Relaxed structures from a DFT study of CO adsorbed on Ni/Si-terminated NiSi(111)

They can include metastable forms and reference structures, such as a clean host or a free molecule. Learned potentials proposed many of the starting structures, and made any amorphous part.

A slab (CNi42OSi48), relaxed in rev-vdW-DF2 with the first 51 atoms held:
92
Lattice="12.2077 0 0 -3.6401 9.4845 0 0 0 25" pbc="T T F"
Si 10.925 0.632 6
Si 5.643 3.794 6
Si 0.36 6.955 6
Ni 10.224 2.833 6.214
Ni 4.942 5.995 6.214
Ni -0.341 9.156 6.214
Si 5.426 0.475 6.349
Si 0.144 3.637 6.349
Si 7.069 6.798 6.349
Si 1.746 1.488 6.425
Si 8.671 4.65 6.425
Si 3.389 7.811 6.425
Ni 3.874 2.291 6.56
Ni -1.409 5.453 6.56
Ni 5.516 8.614 6.56
Si 8.455 1.331 6.774
Si 3.172 4.492 6.774
Si -2.11 7.654 6.774
Ni 6.365 2.25 7.511
Ni 1.083 5.412 7.511
Ni 8.008 8.573 7.511
Ni -0.119 1.743 7.78
Ni 6.806 4.905 7.78
Ni 1.523 8.066 7.78
Si 9.998 2.662 8.517
Si 4.716 5.824 8.517
Si -0.567 8.985 8.517
Ni 2.372 1.702 8.731
Ni 9.297 4.863 8.731
Ni 4.015 8.025 8.731
Si 6.102 0.357 8.942
Si 4.499 2.505 8.866
Si 0.82 3.518 8.942
Si -0.783 5.667 8.866
Si 7.745 6.68 8.942
Si 6.142 8.828 8.866
Ni 8.229 1.16 9.077
Ni 2.947 4.321 9.077
Ni -2.336 7.483 9.077
Si 0.603 0.2 9.291
Si 7.528 3.361 9.291
Si 2.246 6.522 9.291
Ni 10.721 1.119 10.028
Ni 5.438 4.28 10.028
Ni 0.156 7.441 10.028
Ni 4.236 0.612 10.296
Ni -1.046 3.773 10.296
Ni 5.879 6.934 10.296
Si 2.147 1.531 11.033
Si 9.072 4.692 11.033
Si 3.789 7.854 11.033
Ni 6.718 0.548 11.237
Ni 1.448 3.723 11.216
Ni 8.364 6.9 11.251
Si 8.858 1.332 11.411
Si 3.572 4.512 11.42
Si -1.701 7.674 11.413
Si 5.173 2.363 11.47
Si -0.101 5.525 11.479
Si 6.823 8.712 11.461
Ni 0.386 0.01 11.59
Ni 7.33 3.158 11.58
Ni 2.028 6.334 11.592
Si 6.636 5.382 11.727
Si -0.285 2.237 11.793
Si 1.295 8.556 11.791
Ni 9.814 3.114 12.506
Ni 4.488 6.288 12.58
Ni -0.822 9.476 12.562
Ni -1.981 5.758 12.836
Ni 4.936 8.919 12.822
Ni 3.312 2.654 12.893
Si 6.53 0.182 13.636
Si 1.295 3.481 13.647
Ni 5.804 2.449 13.697
Ni 0.411 5.701 13.726
Si 8.26 6.652 13.679
Ni 7.358 8.82 13.732
Ni 6.744 4.881 13.854
Si 0.922 0.044 13.968
Si 9.562 1.177 14.015
Ni -0.473 1.852 13.98
Si 7.96 2.969 13.968
Si 4.487 4.297 13.974
Si 2.418 6.628 13.971
Si -1.153 7.557 14.041
Ni 0.989 8.282 13.996
Si -1.067 4.043 14.233
Si 5.856 7.202 14.17
Si 4.174 0.976 14.26
C 3.973 5.956 14.668
O 4.88 6.691 15.473

A slab (CNi42OSi48), relaxed in rev-vdW-DF2 with the first 51 atoms held:
92
Lattice="12.2077 0 0 -3.6401 9.4845 0 0 0 25" pbc="T T F"
Si 10.925 0.632 6
Si 5.643 3.794 6
Si 0.36 6.955 6
Ni 10.224 2.833 6.214
Ni 4.942 5.995 6.214
Ni -0.341 9.156 6.214
Si 5.426 0.475 6.349
Si 0.144 3.637 6.349
Si 7.069 6.798 6.349
Si 1.746 1.488 6.425
Si 8.671 4.65 6.425
Si 3.389 7.811 6.425
Ni 3.874 2.291 6.56
Ni -1.409 5.453 6.56
Ni 5.516 8.614 6.56
Si 8.455 1.331 6.774
Si 3.172 4.492 6.774
Si -2.11 7.654 6.774
Ni 6.365 2.25 7.511
Ni 1.083 5.412 7.511
Ni 8.008 8.573 7.511
Ni -0.119 1.743 7.78
Ni 6.806 4.905 7.78
Ni 1.523 8.066 7.78
Si 9.998 2.662 8.517
Si 4.716 5.824 8.517
Si -0.567 8.985 8.517
Ni 2.372 1.702 8.731
Ni 9.297 4.863 8.731
Ni 4.015 8.025 8.731
Si 6.102 0.357 8.942
Si 4.499 2.505 8.866
Si 0.82 3.518 8.942
Si -0.783 5.667 8.866
Si 7.745 6.68 8.942
Si 6.142 8.828 8.866
Ni 8.229 1.16 9.077
Ni 2.947 4.321 9.077
Ni -2.336 7.483 9.077
Si 0.603 0.2 9.291
Si 7.528 3.361 9.291
Si 2.246 6.522 9.291
Ni 10.721 1.119 10.028
Ni 5.438 4.28 10.028
Ni 0.156 7.441 10.028
Ni 4.236 0.612 10.296
Ni -1.046 3.773 10.296
Ni 5.879 6.934 10.296
Si 2.147 1.531 11.033
Si 9.072 4.692 11.033
Si 3.789 7.854 11.033
Ni 6.723 0.558 11.223
Ni 1.439 3.715 11.226
Ni 8.365 6.886 11.225
Si 8.857 1.348 11.402
Si 3.579 4.504 11.414
Si -1.703 7.679 11.395
Si 5.171 2.368 11.488
Si -0.106 5.538 11.465
Si 6.8 8.691 11.456
Ni 7.309 3.167 11.581
Ni 2.028 6.328 11.586
Ni -3.266 9.483 11.553
Si 6.609 5.385 11.79
Si 1.328 8.549 11.793
Si -0.32 2.222 11.856
Ni 4.492 6.3 12.535
Ni -0.795 9.464 12.534
Ni 9.77 3.133 12.583
Ni -2.006 5.81 12.818
Ni 4.922 8.923 12.846
Ni 3.286 2.611 12.856
Si 6.548 0.3 13.622
Si 1.304 3.5 13.606
Si 8.185 6.607 13.626
Ni 5.707 2.53 13.721
Ni 0.457 5.713 13.705
Ni 7.353 8.825 13.67
Si -2.719 9.462 13.872
Si 9.442 1.22 13.97
Si 7.832 3.208 13.958
Si 4.211 4.417 14.036
Ni 6.422 5.03 13.982
Si 2.604 6.387 13.952
Si -1.048 7.57 14.027
Ni 1.153 8.196 13.988
Si -1.098 4.182 14.149
Si 4.188 0.912 14.243
Ni -0.527 1.905 14.202
Si 5.822 7.228 14.251
C -0.394 1.922 15.981
O -0.277 1.903 17.125

A slab (CNi42OSi48), relaxed in rev-vdW-DF2 with the first 51 atoms held:
92
Lattice="12.2077 0 0 -3.6401 9.4845 0 0 0 25" pbc="T T F"
Si 10.925 0.632 6
Si 5.643 3.794 6
Si 0.36 6.955 6
Ni 10.224 2.833 6.214
Ni 4.942 5.995 6.214
Ni -0.341 9.156 6.214
Si 5.426 0.475 6.349
Si 0.144 3.637 6.349
Si 7.069 6.798 6.349
Si 1.746 1.488 6.425
Si 8.671 4.65 6.425
Si 3.389 7.811 6.425
Ni 3.874 2.291 6.56
Ni -1.409 5.453 6.56
Ni 5.516 8.614 6.56
Si 8.455 1.331 6.774
Si 3.172 4.492 6.774
Si -2.11 7.654 6.774
Ni 6.365 2.25 7.511
Ni 1.083 5.412 7.511
Ni 8.008 8.573 7.511
Ni -0.119 1.743 7.78
Ni 6.806 4.905 7.78
Ni 1.523 8.066 7.78
Si 9.998 2.662 8.517
Si 4.716 5.824 8.517
Si -0.567 8.985 8.517
Ni 2.372 1.702 8.731
Ni 9.297 4.863 8.731
Ni 4.015 8.025 8.731
Si 6.102 0.357 8.942
Si 4.499 2.505 8.866
Si 0.82 3.518 8.942
Si -0.783 5.667 8.866
Si 7.745 6.68 8.942
Si 6.142 8.828 8.866
Ni 8.229 1.16 9.077
Ni 2.947 4.321 9.077
Ni -2.336 7.483 9.077
Si 0.603 0.2 9.291
Si 7.528 3.361 9.291
Si 2.246 6.522 9.291
Ni 10.721 1.119 10.028
Ni 5.438 4.28 10.028
Ni 0.156 7.441 10.028
Ni 4.236 0.612 10.296
Ni -1.046 3.773 10.296
Ni 5.879 6.934 10.296
Si 2.147 1.531 11.033
Si 9.072 4.692 11.033
Si 3.789 7.854 11.033
Ni 6.723 0.564 11.235
Ni 1.449 3.717 11.233
Ni 8.372 6.88 11.205
Si 8.859 1.338 11.404
Si 3.583 4.503 11.418
Si -1.703 7.659 11.413
Si 5.179 2.374 11.461
Si -0.111 5.528 11.483
Si 6.819 8.692 11.472
Ni 0.385 0.002 11.575
Ni 7.316 3.2 11.628
Ni 2.024 6.324 11.569
Si -0.311 2.224 11.79
Si 6.604 5.401 11.822
Si 1.325 8.544 11.787
Ni 9.77 3.121 12.536
Ni 4.482 6.295 12.525
Ni -0.792 9.454 12.533
Ni -2 5.769 12.847
Ni 4.936 8.919 12.833
Ni 3.3 2.608 12.853
Si 6.545 0.234 13.623
Si 1.281 3.434 13.639
Si 8.225 6.679 13.589
Ni 5.714 2.484 13.681
Ni 0.44 5.668 13.711
Ni 7.373 8.847 13.71
Si 0.95 0.03 13.94
Si 2.578 6.354 13.923
Si 9.552 1.169 14.039
Ni -0.477 1.851 13.978
Si 7.889 2.939 13.976
Si 4.211 4.408 14.043
Si -1.066 7.557 14.032
Ni 1.14 8.165 13.979
Ni 6.414 5.059 14.072
Si 4.191 0.886 14.227
Si -1.089 4.057 14.203
Si 5.825 7.241 14.226
C 7.736 4.376 15.284
O 8.065 4.621 16.396

A slab (CNi42OSi48), relaxed in rev-vdW-DF2 with the first 51 atoms held:
92
Lattice="12.2077 0 0 -3.6401 9.4845 0 0 0 25" pbc="T T F"
Si 10.925 0.632 6
Si 5.643 3.794 6
Si 0.36 6.955 6
Ni 10.224 2.833 6.214
Ni 4.942 5.995 6.214
Ni -0.341 9.156 6.214
Si 5.426 0.475 6.349
Si 0.144 3.637 6.349
Si 7.069 6.798 6.349
Si 1.746 1.488 6.425
Si 8.671 4.65 6.425
Si 3.389 7.811 6.425
Ni 3.874 2.291 6.56
Ni -1.409 5.453 6.56
Ni 5.516 8.614 6.56
Si 8.455 1.331 6.774
Si 3.172 4.492 6.774
Si -2.11 7.654 6.774
Ni 6.365 2.25 7.511
Ni 1.083 5.412 7.511
Ni 8.008 8.573 7.511
Ni -0.119 1.743 7.78
Ni 6.806 4.905 7.78
Ni 1.523 8.066 7.78
Si 9.998 2.662 8.517
Si 4.716 5.824 8.517
Si -0.567 8.985 8.517
Ni 2.372 1.702 8.731
Ni 9.297 4.863 8.731
Ni 4.015 8.025 8.731
Si 6.102 0.357 8.942
Si 4.499 2.505 8.866
Si 0.82 3.518 8.942
Si -0.783 5.667 8.866
Si 7.745 6.68 8.942
Si 6.142 8.828 8.866
Ni 8.229 1.16 9.077
Ni 2.947 4.321 9.077
Ni -2.336 7.483 9.077
Si 0.603 0.2 9.291
Si 7.528 3.361 9.291
Si 2.246 6.522 9.291
Ni 10.721 1.119 10.028
Ni 5.438 4.28 10.028
Ni 0.156 7.441 10.028
Ni 4.236 0.612 10.296
Ni -1.046 3.773 10.296
Ni 5.879 6.934 10.296
Si 2.147 1.531 11.033
Si 9.072 4.692 11.033
Si 3.789 7.854 11.033
Ni 6.723 0.559 11.216
Ni 1.454 3.724 11.21
Ni 8.365 6.876 11.241
Si 8.848 1.34 11.414
Si 3.588 4.508 11.416
Si -1.7 7.658 11.418
Si 5.182 2.365 11.49
Si -0.103 5.526 11.496
Si 6.822 8.691 11.459
Ni 0.397 0.004 11.572
Ni 7.316 3.174 11.588
Ni 2.027 6.326 11.574
Si -0.287 2.232 11.778
Si 6.589 5.389 11.792
Si 1.332 8.547 11.792
Ni 9.765 3.108 12.541
Ni -0.784 9.463 12.538
Ni 4.465 6.306 12.56
Ni -1.997 5.758 12.849
Ni 4.945 8.927 12.845
Ni 3.293 2.616 12.852
Si 6.562 0.273 13.612
Si 1.279 3.481 13.616
Si 8.187 6.557 13.642
Ni 5.78 2.546 13.699
Ni 0.414 5.685 13.738
Ni 7.419 8.808 13.674
Si 0.971 0.025 13.948
Si 2.545 6.377 13.946
Si 9.629 1.144 13.977
Ni -0.432 1.855 13.963
Si 7.908 3.482 13.959
Si 4.18 4.398 14.038
Ni 6.343 5.089 13.988
Si -1.069 7.56 14.022
Ni 1.132 8.198 13.984
Si 4.233 0.933 14.212
Si 5.835 7.281 14.237
Si -1.106 4.043 14.259
C 8.557 2.1 15.33
O 8.361 1.992 16.499

A slab (CNi42OSi48), relaxed in rev-vdW-DF2 with the first 51 atoms held:
92
Lattice="12.2077 0 0 -3.6401 9.4845 0 0 0 25" pbc="T T F"
Si 10.925 0.632 6
Si 5.643 3.794 6
Si 0.36 6.955 6
Ni 10.224 2.833 6.214
Ni 4.942 5.995 6.214
Ni -0.341 9.156 6.214
Si 5.426 0.475 6.349
Si 0.144 3.637 6.349
Si 7.069 6.798 6.349
Si 1.746 1.488 6.425
Si 8.671 4.65 6.425
Si 3.389 7.811 6.425
Ni 3.874 2.291 6.56
Ni -1.409 5.453 6.56
Ni 5.516 8.614 6.56
Si 8.455 1.331 6.774
Si 3.172 4.492 6.774
Si -2.11 7.654 6.774
Ni 6.365 2.25 7.511
Ni 1.083 5.412 7.511
Ni 8.008 8.573 7.511
Ni -0.119 1.743 7.78
Ni 6.806 4.905 7.78
Ni 1.523 8.066 7.78
Si 9.998 2.662 8.517
Si 4.716 5.824 8.517
Si -0.567 8.985 8.517
Ni 2.372 1.702 8.731
Ni 9.297 4.863 8.731
Ni 4.015 8.025 8.731
Si 6.102 0.357 8.942
Si 4.499 2.505 8.866
Si 0.82 3.518 8.942
Si -0.783 5.667 8.866
Si 7.745 6.68 8.942
Si 6.142 8.828 8.866
Ni 8.229 1.16 9.077
Ni 2.947 4.321 9.077
Ni -2.336 7.483 9.077
Si 0.603 0.2 9.291
Si 7.528 3.361 9.291
Si 2.246 6.522 9.291
Ni 10.721 1.119 10.028
Ni 5.438 4.28 10.028
Ni 0.156 7.441 10.028
Ni 4.236 0.612 10.296
Ni -1.046 3.773 10.296
Ni 5.879 6.934 10.296
Si 2.147 1.531 11.033
Si 9.072 4.692 11.033
Si 3.789 7.854 11.033
Ni 1.451 3.717 11.222
Ni 8.355 6.884 11.234
Ni 6.715 0.563 11.254
Si 8.858 1.333 11.42
Si 3.589 4.519 11.416
Si -1.723 7.644 11.397
Si 5.169 2.373 11.487
Si -0.105 5.523 11.473
Si 6.826 8.691 11.514
Ni 0.393 0.021 11.586
Ni 7.301 3.164 11.583
Ni 2.031 6.321 11.566
Si -0.328 2.229 11.787
Si 6.608 5.388 11.796
Si 1.348 8.541 11.782
Ni 9.749 3.129 12.547
Ni -0.792 9.424 12.475
Ni 4.493 6.314 12.56
Ni 3.272 2.62 12.829
Ni -1.99 5.752 12.843
Ni 4.942 8.94 12.881
Si 1.266 3.457 13.611
Si 8.232 6.612 13.642
Si 6.523 0.291 13.668
Ni 5.671 2.49 13.745
Ni 0.45 5.68 13.696
Ni 7.463 8.866 13.744
Si 7.82 3.165 13.942
Si 2.575 6.37 13.929
Ni -0.507 1.877 13.966
Si 4.221 4.401 14.019
Ni 6.433 5.026 13.987
Si -1.067 7.54 13.969
Ni 1.126 8.193 13.97
Si 1.078 0.169 14.057
Si 9.511 1.232 14.05
Si 4.02 0.902 14.239
Si -1.089 4.07 14.234
Si 5.899 7.254 14.222
C 2.469 0.775 15.552
O 2.301 1.003 16.698
